Relaxed point defects in O7Mg6 (P-3m1)

Each is one defect in a periodic cell, named by the atoms that it adds and removes. Nearby atoms may have rearranged, and its site needn't be the most stable one. Unless it was free, the lattice is the bulk crystal's, which may come from another functional.

O in place of one Mg atom (Mg53O64, charge -1, atomic moments summing to 0.9 μB), loosely relaxed in r2SCAN:
117
Lattice="9.0228 0 0 4.5114 7.814 0 0 0 15.6154" pbc="T T T"
O 0.01 0 0.712
O 5.994 0.036 0.704
O 3.076 0.057 0.694
O 4.529 2.625 0.685
O 7.534 2.625 0.73
O 10.532 2.625 0.724
O 9.029 5.23 0.75
O 12.04 5.251 0.749
O 6.021 5.269 0.759
Mg 3.052 1.789 1.737
Mg 5.997 1.772 1.733
Mg 4.521 4.301 1.694
Mg 11.987 7.034 1.734
Mg 6.102 7.072 1.711
Mg 9.039 1.729 1.812
Mg 7.523 4.355 1.784
Mg 10.536 4.351 1.786
Mg 9.035 6.971 1.782
O 1.665 1.003 2.889
O 7.393 0.971 2.898
O 4.525 0.882 2.962
O 3.03 3.501 2.974
O 6.012 3.495 2.971
O 9.025 3.493 2.989
O 7.492 6.099 2.974
O 10.542 6.094 2.977
O 4.447 5.751 3.083
O 4.576 7.188 3.127
Mg 2.937 0.002 4.213
Mg 10.486 2.546 4.221
Mg 4.514 2.599 4.193
Mg 7.566 2.55 4.225
Mg 9.017 5.215 4.221
Mg 10.587 7.81 4.217
Mg 6.06 5.199 4.293
Mg 11.958 5.192 4.306
O 3.011 1.734 5.411
O 6.016 1.731 5.41
O 4.508 4.306 5.441
O 7.529 4.325 5.417
O 10.51 4.322 5.421
O 9.021 6.94 5.404
O 9.021 1.839 5.481
O 6.124 6.861 5.491
O 11.914 6.864 5.491
Mg 1.456 0.828 6.519
Mg 7.567 0.826 6.521
Mg 4.508 6.118 6.524
Mg 4.51 0.852 6.599
Mg 3 3.454 6.627
Mg 6.02 3.458 6.621
Mg 9.022 3.467 6.623
Mg 7.533 6.069 6.632
Mg 10.507 6.071 6.636
O 1.508 2.604 7.849
O 4.511 2.594 7.833
O 7.51 2.607 7.846
O 3.001 5.191 7.85
O 6.017 5.192 7.849
O 9.021 5.205 7.84
O 4.51 7.806 7.813
O 7.527 7.811 7.844
O 10.513 7.811 7.845
Mg 3.001 1.728 9.004
Mg 6.02 1.728 9.004
Mg 9.02 1.731 8.995
Mg 4.51 4.347 9.007
Mg 7.513 4.338 9.023
Mg 10.53 4.336 9.024
Mg 6.011 6.944 8.996
Mg 12.032 6.944 8.995
Mg 9.021 6.952 9.026
O 1.498 0.869 10.233
O 4.51 0.871 10.241
O 7.522 0.867 10.233
O 3.007 3.476 10.245
O 6.014 3.477 10.243
O 9.021 3.477 10.244
O 4.51 6.086 10.235
O 7.517 6.08 10.241
O 10.526 6.079 10.241
Mg 3.002 0.007 11.422
Mg 6.017 0.006 11.422
Mg 9.022 0.007 11.423
Mg 4.512 2.612 11.417
Mg 7.516 2.608 11.424
Mg 10.525 2.609 11.425
Mg 6.01 5.22 11.426
Mg 9.021 5.218 11.431
Mg 12.034 5.22 11.425
O 6.015 1.749 12.636
O 3.008 1.752 12.632
O 9.02 1.753 12.638
O 4.511 4.358 12.648
O 7.516 4.355 12.65
O 10.526 4.357 12.647
O 6.018 6.957 12.642
O 9.021 6.951 12.636
O 12.026 6.957 12.641
Mg 4.509 0.877 13.838
Mg 1.505 0.897 13.855
Mg 7.513 0.894 13.859
Mg 3.003 3.498 13.856
Mg 6.018 3.497 13.859
Mg 9.021 3.491 13.876
Mg 4.51 6.106 13.863
Mg 7.518 6.086 13.869
Mg 10.523 6.089 13.869
O 3.01 0.015 14.849
O 4.51 2.615 14.842
O 6.006 0.016 14.856
O 9.02 0.038 14.858
O 7.513 2.631 14.878
O 10.531 2.634 14.871
O 6.002 5.236 14.902
O 9.021 5.228 14.896
O 12.037 5.236 14.894

O in place of one Mg atom (Mg53O64, charge -3, atomic moments summing to 0.9 μB), loosely relaxed in r2SCAN:
117
Lattice="9.0228 0 0 4.5114 7.814 0 0 0 15.6154" pbc="T T T"
O 6.872 2.966 0.335
O 1.561 2.61 0.643
O 2.965 0.022 0.67
O 8.983 5.181 0.715
O 11.978 5.292 0.742
O 5.946 5.392 0.715
O 4.434 2.616 0.752
O 10.344 7.785 0.763
O 8.35 0.603 0.991
Mg 5.589 7.407 1.099
Mg 6.099 1.727 1.733
O 8.58 1.753 1.681
Mg 7.486 4.312 1.734
Mg 4.484 4.394 1.714
Mg 2.945 1.717 1.763
Mg 10.444 4.258 1.752
Mg 8.868 6.906 1.789
Mg 11.848 6.976 1.913
O 1.596 0.778 3.001
O 4.461 0.849 3
O 2.978 3.464 2.982
O 5.984 3.471 2.957
O 4.398 6.075 2.971
O 10.467 6.051 3.026
O 9.012 3.61 3.097
O 7.56 6.01 3.052
O 7.267 0.774 3.24
Mg 9.009 0.037 4.031
Mg 10.457 2.549 4.07
Mg 7.533 2.584 4.107
Mg 5.998 5.251 4.095
Mg 7.473 7.757 4.132
Mg 4.484 2.58 4.157
Mg 8.996 5.201 4.212
Mg 11.984 5.191 4.186
Mg 10.405 7.778 4.263
O 2.989 1.722 5.421
O 9.008 1.718 5.39
O 4.496 4.332 5.392
O 7.493 4.318 5.448
O 10.521 4.332 5.448
O 5.994 6.921 5.41
O 5.954 1.741 5.466
O 8.993 6.927 5.458
O 11.998 6.899 5.464
Mg 7.507 0.848 6.563
Mg 1.488 0.854 6.559
Mg 4.487 0.867 6.609
Mg 9.018 3.45 6.576
Mg 2.993 3.453 6.573
Mg 6.006 3.463 6.577
Mg 4.501 6.072 6.57
Mg 7.499 6.054 6.594
Mg 10.529 6.054 6.62
O 1.508 2.59 7.817
O 4.508 2.602 7.829
O 7.531 2.583 7.827
O 3.018 5.19 7.831
O 6.016 5.197 7.821
O 9.037 5.191 7.824
O 4.516 7.806 7.817
O 7.518 7.803 7.816
O 10.536 7.803 7.837
Mg 3.022 1.728 9.012
Mg 6.036 1.727 9.025
Mg 9.041 1.723 9.022
Mg 4.526 4.333 9.013
Mg 7.548 4.321 9.017
Mg 10.547 4.328 9.017
Mg 6.029 6.939 9.017
Mg 9.051 6.936 9.013
Mg 12.055 6.939 9.026
O 1.538 0.865 10.205
O 4.543 0.855 10.209
O 7.556 0.862 10.242
O 3.033 3.466 10.219
O 6.049 3.469 10.211
O 9.061 3.46 10.222
O 4.541 6.067 10.214
O 7.573 6.062 10.188
O 10.562 6.073 10.222
Mg 1.551 2.593 11.438
Mg 4.561 2.607 11.441
Mg 3.052 5.213 11.435
Mg 6.08 5.181 11.431
Mg 9.07 5.204 11.43
Mg 7.585 7.802 11.415
Mg 6.095 0.019 11.491
Mg 7.559 2.57 11.524
Mg 4.562 7.811 11.495
O 6.145 6.898 12.511
O 3.079 1.733 12.59
O 9.119 1.745 12.623
O 6.001 1.768 12.611
O 4.552 4.339 12.621
O 7.59 4.348 12.619
O 10.587 4.355 12.613
O 9.102 6.94 12.625
O 12.088 6.912 12.643
Mg 1.648 0.85 13.822
Mg 4.628 6.031 13.83
Mg 4.651 0.881 13.864
Mg 3.092 3.487 13.859
Mg 9.137 3.483 13.851
Mg 7.57 6.074 13.859
Mg 10.606 6.094 13.875
Mg 6.136 3.387 14.01
Mg 7.898 0.718 14.415
O 1.627 2.61 14.802
O 7.749 2.584 14.84
O 4.968 7.59 14.802
O 7.708 7.807 14.838
O 4.512 2.582 14.9
O 3.067 5.221 14.888
O 6.109 5.182 14.872
O 9.095 5.221 14.868
O 10.632 7.807 14.935
